Relaxed surfaces of CsVF3 (R-3m)

Miller indices refer to the conventional cell with roughly a = 6.2 Å, c = 23.6 Å. A slab's termination, or an adsorbate's site, needn't be the most stable one. Unless it was free, the lattice is the bulk crystal's, which may come from another functional.

A (10-11) slab (12 Cs, 36 F and 12 V atoms), relaxed in r2SCAN+U:
60
Lattice="6.241 0 0 0 15.6943 0 0 0 26.901" pbc="T T F"
Cs 3.12 7.815 8.382
F 0 8.209 8.48
Cs 3.12 3.158 9.353
Cs 0 10.968 9.397
F 0 2.888 9.488
F 1.406 5.741 9.739
F 4.835 5.741 9.739
F 3.12 10.591 9.66
F 1.773 13.508 9.804
F 4.468 13.508 9.804
V 0 7.243 10.26
V 3.12 14.996 10.309
F 1.632 0.657 10.727
F 4.609 0.657 10.727
V 0 4.557 10.723
V 3.12 12.326 10.829
F 1.59 8.421 10.971
F 4.651 8.421 10.971
V 0 1.859 11.304
V 3.12 9.698 11.564
F 1.372 3.387 11.781
F 4.869 3.387 11.781
F 1.742 11.226 11.939
F 4.499 11.226 11.939
F 0 6.148 12.064
F 3.12 14.007 12.085
Cs 0 13.913 12.275
Cs 3.12 6.046 12.398
F 0 1.212 13.314
Cs 3.12 1.288 13.394
Cs 0 9.041 13.507
F 3.12 9.117 13.587
Cs 0 4.283 14.503
Cs 3.12 12.11 14.626
F 3.12 4.181 14.837
F 0 12.016 14.816
F 1.379 14.797 14.962
F 4.862 14.797 14.962
F 1.749 6.942 15.12
F 4.492 6.942 15.12
V 0 0.631 15.337
V 3.12 8.47 15.597
F 1.53 1.908 15.93
F 4.711 1.908 15.93
V 0 13.697 16.072
V 3.12 5.772 16.178
F 1.489 9.672 16.174
F 4.752 9.672 16.174
V 3.12 3.086 16.641
V 0 11.027 16.592
F 1.347 12.515 17.097
F 4.894 12.515 17.097
F 1.715 4.588 17.162
F 4.526 4.588 17.162
F 0 15.433 17.241
F 3.12 7.441 17.413
Cs 0 7.171 17.548
Cs 3.12 15.055 17.504
F 3.12 2.12 18.421
Cs 0 2.514 18.518

A (10-14) slab (18 Cs, 54 F and 18 V atoms), relaxed in r2SCAN+U with the first 34 atoms held:
90
Lattice="6.241 0 0 0 21.0014 0 0 0 28.1734" pbc="T T F"
F 1.365 9.139 12.121
F 4.876 9.139 12.121
F 1.365 19.64 12.121
F 4.876 19.64 12.121
V 0 7.591 12.499
V 0 18.091 12.499
F 1.56 6.191 12.581
F 4.681 6.191 12.581
F 1.56 16.692 12.581
F 4.681 16.692 12.581
V 3.12 4.791 12.663
V 3.12 15.292 12.663
F 1.756 3.243 13.041
F 4.485 3.243 13.041
F 1.756 13.743 13.041
F 4.485 13.743 13.041
Cs 0 0.753 13.997
Cs 0 11.254 13.997
F 3.12 0.725 14.333
F 3.12 11.226 14.333
V 3.12 2.795 14.547
F 0 8.046 14.547
Cs 3.12 8.046 14.547
V 3.12 13.296 14.547
F 0 18.546 14.547
Cs 3.12 18.546 14.547
F 3.12 4.865 14.761
F 3.12 15.366 14.761
Cs 0 4.837 15.097
Cs 0 15.338 15.097
F 1.756 2.348 16.052
F 4.485 2.348 16.052
F 1.756 12.849 16.052
F 4.485 12.849 16.052
F 4.311 5.358 8.364
F 4.311 15.859 8.364
F 4.76 2.482 8.583
F 4.76 12.983 8.583
F 1.585 2.547 8.701
V 3.251 3.77 8.696
F 1.585 13.048 8.701
V 3.251 14.27 8.696
V 0.064 1.151 8.852
V 0.064 11.652 8.852
F 4.939 10.127 9.122
F 4.939 20.628 9.122
F 1.402 10.117 9.167
F 1.402 20.618 9.167
Cs 3.214 7.663 9.81
Cs 3.214 18.163 9.81
F 0.037 7.498 10.42
F 0.037 17.998 10.42
F 2.975 4.384 10.595
Cs 6.178 4.401 10.648
V 0.02 9.567 10.606
F 2.975 14.885 10.595
Cs 6.178 14.902 10.648
V 0.02 20.068 10.606
F 0.011 1.157 10.888
F 0.011 11.658 10.888
Cs 3.133 1.049 11.198
Cs 3.133 11.55 11.198
V 3.121 0.778 16.427
V 3.121 11.279 16.427
F 1.546 9.887 16.534
F 4.713 9.912 16.491
F 1.546 20.388 16.534
F 4.713 20.412 16.491
V 6.237 8.477 16.619
V 6.237 18.977 16.619
F 4.834 6.968 16.922
F 4.834 17.469 16.922
F 1.291 6.891 17.121
F 1.291 17.391 17.121
Cs 3.081 4.395 17.97
Cs 3.081 14.896 17.97
F 0.002 4.467 18.298
F 0.002 14.968 18.298
F 3.119 1.115 18.432
Cs 6.224 1.438 18.355
F 3.119 11.616 18.432
Cs 6.224 11.939 18.355
V 5.986 6.439 18.526
V 5.986 16.94 18.526
F 6.123 8.559 18.706
F 6.123 19.06 18.706
Cs 3.064 8.658 18.975
Cs 3.064 19.158 18.975
F 4.482 6.234 19.781
F 4.482 16.735 19.781

A (01-12) slab (18 Cs, 54 F and 18 V atoms), relaxed in r2SCAN+U:
90
Lattice="6.241 0 0 0 16.8897 0 0 0 31.0445" pbc="T T F"
F 1.734 7.328 8.429
F 1.734 15.773 8.429
F 0.05 1.28 8.621
Cs 3.063 1.638 8.566
F 0.05 9.725 8.621
Cs 3.063 10.083 8.566
V 0.218 7.868 9.549
V 0.218 16.313 9.549
F 1.361 3.47 10.513
F 4.817 3.51 10.48
F 1.361 11.915 10.513
F 4.817 11.955 10.48
V 6.188 1.956 10.59
Cs 3.144 6.082 10.638
V 6.188 10.401 10.59
Cs 3.144 14.527 10.638
F 4.874 0.32 10.665
F 0.058 6.184 10.724
F 4.874 8.764 10.665
F 0.058 14.629 10.724
F 1.351 0.456 10.885
F 1.351 8.9 10.885
V 6.223 4.397 11.789
V 6.223 12.842 11.789
F 6.168 2.474 12.609
F 6.168 10.919 12.609
Cs 3.091 2.174 12.761
Cs 3.091 10.619 12.761
F 1.549 4.965 13.074
F 4.67 4.994 13.083
F 1.549 13.41 13.074
F 4.67 13.439 13.083
Cs 6.204 7.832 13.433
Cs 6.204 16.277 13.433
F 3.091 7.498 13.514
F 3.091 15.943 13.514
V 3.098 5.572 14.348
V 3.098 14.017 14.348
F 1.726 1.179 15.396
F 4.456 1.171 15.389
F 1.726 9.624 15.396
F 4.456 9.616 15.389
F 3.1 3.833 15.522
Cs 6.216 3.833 15.522
V 3.087 8.055 15.522
F 3.1 12.277 15.522
Cs 6.216 12.277 15.522
V 3.087 16.5 15.522
F 1.726 6.486 15.649
F 1.726 14.931 15.649
F 4.456 6.494 15.655
F 4.456 14.939 15.655
V 3.098 2.093 16.697
V 3.098 10.538 16.697
F 3.091 0.167 17.53
F 3.091 8.611 17.53
Cs 6.204 8.278 17.612
Cs 6.204 16.723 17.612
F 1.549 2.7 17.97
F 4.67 2.671 17.962
F 1.549 11.145 17.97
F 4.67 11.116 17.962
Cs 3.091 5.491 18.284
Cs 3.091 13.936 18.284
F 6.168 5.191 18.436
F 6.168 13.636 18.436
V 6.223 3.268 19.255
V 6.223 11.713 19.255
F 1.351 7.209 20.16
F 1.351 15.654 20.16
F 0.058 1.481 20.321
F 0.058 9.926 20.321
Cs 3.144 1.583 20.406
F 4.874 7.345 20.38
Cs 3.144 10.028 20.406
F 4.874 15.79 20.38
F 1.361 4.195 20.532
V 6.188 5.709 20.455
F 1.361 12.64 20.532
V 6.188 14.154 20.455
F 4.817 4.155 20.565
F 4.817 12.6 20.565
V 0.218 8.242 21.496
V 0.218 16.687 21.496
F 0.05 6.385 22.424
F 0.05 14.829 22.424
Cs 3.063 6.027 22.479
Cs 3.063 14.472 22.479
F 1.734 0.337 22.615
F 1.734 8.782 22.615

A (10-11) slab (12 Cs, 36 F and 12 V atoms), relaxed in r2SCAN+U with the first 28 atoms held:
60
Lattice="6.241 0 0 0 15.6943 0 0 0 25.7699" pbc="T T F"
F 1.365 3.403 10.768
F 4.876 3.403 10.768
F 1.756 11.25 10.768
F 4.485 11.25 10.768
F 0 6.228 10.911
F 3.12 14.075 10.911
Cs 3.12 6.036 11.188
Cs 0 13.883 11.188
F 0 1.241 12.319
Cs 3.12 1.241 12.319
Cs 0 9.088 12.319
F 3.12 9.088 12.319
Cs 0 4.293 13.45
Cs 3.12 12.14 13.45
F 3.12 4.101 13.728
F 0 11.948 13.728
F 1.756 6.926 13.871
F 4.485 6.926 13.871
F 1.365 14.773 13.871
F 4.876 14.773 13.871
V 0 0.609 14.32
V 3.12 8.456 14.32
F 1.56 1.861 14.95
F 4.681 1.861 14.95
V 3.12 5.785 14.95
F 1.56 9.708 14.95
F 4.681 9.708 14.95
V 0 13.632 14.95
Cs 3.12 3.257 8.244
Cs 0 11.104 8.244
F 0 2.871 8.462
F 3.12 10.718 8.463
F 1.355 5.726 8.653
F 4.886 5.726 8.653
F 1.765 13.573 8.653
F 4.476 13.573 8.653
V 0 7.217 9.157
V 3.12 15.064 9.157
F 1.626 0.684 9.671
F 4.615 0.684 9.671
V 0 4.54 9.67
F 1.494 8.531 9.671
F 4.747 8.531 9.671
V 3.12 12.387 9.67
V 0 1.866 10.285
V 3.12 9.713 10.285
V 3.12 3.11 15.585
V 0 10.957 15.585
F 1.729 4.645 16.013
F 4.512 4.645 16.013
F 1.392 12.492 16.013
F 4.849 12.492 16.013
F 3.12 7.502 16.175
F 0 15.349 16.175
Cs 0 7.297 16.383
Cs 3.12 15.144 16.383
F 3.12 2.203 17.403
Cs 0 2.595 17.437
F 0 10.05 17.403
Cs 3.12 10.442 17.437

A (10-14) slab (18 Cs, 54 F and 18 V atoms), relaxed in r2SCAN+U:
90
Lattice="6.241 0 0 0 21.0014 0 0 0 28.1734" pbc="T T F"
F 3.047 5.244 7.617
F 3.048 15.745 7.617
V 3.053 3.452 8.179
V 3.053 13.953 8.179
F 1.725 1.947 8.592
F 4.381 1.946 8.591
F 1.725 12.447 8.592
F 4.381 12.447 8.591
Cs 6.174 9.942 9.556
Cs 6.174 20.443 9.556
F 3.052 9.892 9.961
F 3.052 20.392 9.961
V 3.053 1.464 10.093
V 3.053 11.965 10.093
F 3.054 3.578 10.21
Cs 3.051 6.779 10.173
F 3.054 14.079 10.21
Cs 3.051 17.28 10.173
F 6.172 7.017 10.253
F 6.172 17.517 10.253
Cs 6.174 3.63 10.681
Cs 6.174 14.131 10.681
F 1.679 1.084 11.607
F 4.427 1.083 11.606
F 1.679 11.585 11.607
F 4.427 11.584 11.607
V 3.052 10.049 12.047
V 3.052 20.549 12.047
F 1.508 8.662 12.193
F 4.595 8.661 12.193
F 1.508 19.162 12.193
F 4.595 19.161 12.193
V 6.172 7.278 12.255
V 6.172 17.779 12.255
F 1.305 5.699 12.584
F 4.799 5.699 12.585
F 1.305 16.2 12.584
F 4.799 16.2 12.585
Cs 3.052 3.192 13.532
Cs 3.052 13.692 13.532
F 6.173 3.196 13.792
F 6.173 13.697 13.792
F 3.053 0 14.087
Cs 6.172 0 14.087
V 6.173 5.25 14.087
F 3.053 10.501 14.087
Cs 6.172 10.501 14.087
V 6.173 15.751 14.087
F 6.173 7.305 14.381
F 6.173 17.806 14.381
Cs 3.052 7.309 14.641
Cs 3.052 17.81 14.641
F 1.305 4.801 15.59
F 4.799 4.801 15.589
F 1.305 15.302 15.59
F 4.799 15.302 15.589
V 6.172 3.223 15.919
V 6.172 13.723 15.919
F 1.508 1.839 15.98
F 4.595 1.84 15.98
F 1.508 12.34 15.98
F 4.595 12.341 15.98
V 3.052 0.452 16.127
V 3.052 10.953 16.127
F 1.679 9.416 16.566
F 4.427 9.417 16.567
F 1.679 19.917 16.566
F 4.427 19.918 16.567
Cs 6.174 6.87 17.492
Cs 6.174 17.371 17.492
F 6.172 3.484 17.921
F 6.172 13.985 17.921
Cs 3.051 3.722 18
F 3.054 6.923 17.963
Cs 3.051 14.222 18
F 3.054 17.424 17.963
V 3.053 9.037 18.08
V 3.053 19.537 18.081
F 3.052 0.609 18.212
F 3.052 11.11 18.212
Cs 6.174 0.559 18.617
Cs 6.174 11.059 18.617
F 1.725 8.554 19.582
F 4.381 8.555 19.582
F 1.725 19.055 19.582
F 4.381 19.056 19.582
V 3.053 7.049 19.995
V 3.053 17.55 19.995
F 3.047 5.257 20.556
F 3.048 15.757 20.556

A (11-26) slab (30 Cs, 90 F and 30 V atoms), relaxed in r2SCAN+U with the first 54 atoms held:
150
Lattice="10.8097 0 0 -3.6032 19.7263 0 0 0 28.1592" pbc="T T F"
F 0.901 4.927 12.012
F 6.306 4.927 12.012
F -0.901 14.79 12.012
F 4.504 14.79 12.012
F 1.576 7.819 12.36
F 5.179 17.682 12.36
V 1.802 3.107 12.54
Cs 7.206 8.014 12.519
V 5.405 12.971 12.54
Cs 0 17.877 12.519
F 2.59 1.171 12.72
F 6.193 11.034 12.72
F 7.994 0.924 13.023
F 0.788 10.787 13.023
F 3.603 3.94 13.22
Cs 9.008 3.94 13.22
V 0 8.871 13.22
Cs 1.802 13.803 13.22
F 7.206 13.803 13.22
V 3.603 18.734 13.22
F -0.788 6.956 13.417
F 2.815 16.819 13.417
F 4.617 6.708 13.72
F -2.59 16.571 13.72
V 5.405 4.772 13.9
Cs 3.603 9.729 13.921
V -1.802 14.635 13.9
Cs 7.206 19.592 13.921
F 5.63 0.06 14.08
F -1.576 9.923 14.08
F 0.901 2.952 14.428
F 6.306 2.952 14.428
F -0.901 12.815 14.428
F 4.504 12.815 14.428
F 6.981 5.845 14.777
F -0.226 15.708 14.777
Cs 1.802 6.039 14.936
Cs 5.405 15.902 14.936
V 7.206 1.133 14.956
V 0 10.996 14.956
F 0.788 9.06 15.137
F 4.391 18.923 15.137
F 6.193 8.812 15.439
F -1.014 18.675 15.439
Cs 3.603 1.965 15.636
F 9.008 1.965 15.636
V 5.405 6.897 15.636
F 1.802 11.828 15.636
Cs 7.206 11.828 15.636
V -1.802 16.76 15.636
F 4.617 4.981 15.834
F -2.59 14.844 15.834
F -0.788 4.734 16.136
F 2.815 14.597 16.136
F 6.872 0.993 8.167
F 7.983 4.739 8.187
F -0.335 10.856 8.167
F 0.776 14.602 8.187
V 7.073 2.89 8.394
F 3.829 7.782 8.418
V -0.133 12.753 8.394
F 7.432 17.646 8.418
Cs 9.079 8.062 8.544
Cs 1.873 17.925 8.544
F 0.981 0.718 8.921
F 4.585 10.581 8.921
Cs 0.055 3.861 9.171
F 5.644 4.012 9.221
V 5.373 8.655 9.184
Cs 3.658 13.724 9.171
F -1.563 13.875 9.221
V -1.833 18.518 9.184
F 0.701 6.716 9.604
F 4.304 16.58 9.604
F 6.421 6.928 9.679
F -0.785 16.791 9.679
Cs 1.893 9.617 9.899
F 7.009 9.774 9.944
Cs 5.496 19.48 9.899
F -0.197 19.637 9.944
V 7.214 5.056 10.107
V 0.007 14.919 10.107
F 7.977 3.051 10.184
F 0.77 12.914 10.184
F 2.582 2.955 10.609
F 6.185 12.818 10.609
Cs 3.57 5.89 10.668
Cs 7.173 15.754 10.668
V 1.844 1.017 10.778
F 8.996 5.879 10.802
V 5.447 10.88 10.778
F 1.789 15.742 10.802
F 4.712 8.961 11.092
F -2.494 18.824 11.092
F -0.791 8.692 11.291
F 2.812 18.555 11.291
Cs 5.367 1.86 11.528
V -0.02 6.726 11.497
Cs -1.839 11.723 11.528
V 3.583 16.589 11.497
F 0.239 2.048 11.624
F 3.842 11.911 11.624
V 0.006 2.807 16.3
Cs 8.9 7.787 16.308
V 3.609 12.67 16.3
Cs 1.693 17.65 16.308
F 3.814 7.923 16.501
F 7.417 17.786 16.501
F 0.903 0.998 16.802
F 6.245 0.967 16.805
F -0.961 10.83 16.805
F 4.507 10.861 16.802
F 1.572 3.912 17.223
F 5.175 13.775 17.223
V 5.397 9.031 17.393
V -1.81 18.895 17.393
Cs 7.17 3.948 17.521
Cs -0.036 13.811 17.521
F 6.151 7.054 17.56
F -1.056 16.917 17.56
F 0.728 6.896 17.902
F 4.331 16.759 17.902
Cs 9.006 0.058 18.044
Cs 1.8 9.921 18.044
F 3.554 0.1 18.086
V -0.032 4.912 18.067
F 7.157 9.963 18.086
V 3.571 14.776 18.067
F 10.069 2.985 18.239
F 2.862 12.848 18.239
V 5.395 0.972 18.693
F 4.443 2.764 18.662
Cs 3.673 5.765 18.691
V -1.811 10.835 18.693
F 8.046 12.627 18.662
Cs 7.276 15.628 18.691
F 9.126 5.898 18.864
F 1.92 15.761 18.864
F 4.414 9.096 19.162
F -2.793 18.959 19.162
F -1.026 8.923 19.256
F 2.577 18.787 19.256
F 7.041 1.746 19.456
F -0.165 11.61 19.456
Cs 1.731 1.958 19.631
V -0.325 7.122 19.59
Cs 5.334 11.821 19.631
V 3.279 16.985 19.59
F 0.683 5.356 19.984
F 4.286 15.219 19.984

A (20-25) slab (18 Cs, 54 F and 18 V atoms), relaxed in r2SCAN+U with the first 44 atoms held:
90
Lattice="6.241 0 0 -3.1205 17.7334 0 0 0 30.8069" pbc="T T F"
F 0 2.342 12.579
V 0 12.975 12.846
Cs 3.12 2.241 12.901
F -1.365 11.381 12.871
F 1.365 11.381 12.871
Cs 0 5.491 13.076
F 3.12 5.491 13.076
F -1.56 14.358 13.076
F 1.56 14.358 13.076
Cs 3.12 8.742 13.25
V 3.12 15.741 13.306
F -1.756 17.335 13.281
F 1.756 17.335 13.281
F 0 8.64 13.572
V 0 10.611 14.24
F 0 12.582 14.907
F 1.756 3.887 15.198
F 4.485 3.887 15.198
V 3.12 5.481 15.173
Cs 3.12 12.48 15.229
F 1.56 6.864 15.403
F 4.681 6.864 15.403
Cs 0 15.73 15.403
F 3.12 15.73 15.403
Cs 0 1.248 15.578
V 0 8.247 15.634
F -1.365 9.841 15.608
F 1.365 9.841 15.608
F 3.12 1.146 15.9
V 3.12 3.117 16.567
F 3.12 5.088 17.235
F -1.756 14.126 17.526
F 1.756 14.126 17.526
V 3.12 15.72 17.501
Cs 0 4.986 17.557
F 0 8.237 17.731
Cs 3.12 8.237 17.731
F -1.56 17.103 17.731
F 1.56 17.103 17.731
F 1.756 2.347 17.936
F 4.485 2.347 17.936
Cs 0 11.487 17.906
V 3.12 0.753 17.961
F 3.12 11.385 18.228
F 3.125 12.069 7.873
F 1.798 8.643 8.14
F 4.446 8.642 8.141
V 3.122 10.203 8.072
F 0.001 3.132 8.53
Cs 3.121 2.681 8.579
Cs 0.001 6.028 8.578
F 3.122 5.842 8.914
V 3.122 7.836 9.503
F 3.12 9.872 10.079
F 1.388 1.173 10.542
F 4.853 1.173 10.542
V 0 2.776 10.526
Cs 0.002 9.831 10.553
Cs 3.121 13.008 10.735
F 1.585 4.145 10.794
F 4.656 4.144 10.795
F -0.001 13.124 10.825
F 1.753 7.137 10.904
F 4.489 7.137 10.905
V 3.121 5.531 10.986
Cs 0 16.189 10.975
F 3.12 16.107 11.244
V 0 0.373 11.877
V 3.121 13.377 18.92
F 3.121 15.361 19.563
F 1.365 6.607 19.891
F 4.874 6.607 19.889
V -0.001 8.232 19.863
Cs 0 15.211 19.91
F 3.121 0.607 19.983
Cs 0 0.69 20.069
F -1.63 9.539 20.098
F 1.627 9.54 20.097
Cs 3.119 3.829 20.244
V 3.12 10.969 20.197
F -1.771 12.536 20.234
F 1.77 12.536 20.233
F -0.001 3.815 20.696
V -0.002 5.855 21.265
F -0.002 7.805 21.9
Cs 3.119 7.569 22.206
F 1.33 5.048 22.626
F 4.909 5.048 22.626
V -0.001 3.491 22.706
F 0.004 1.63 22.922
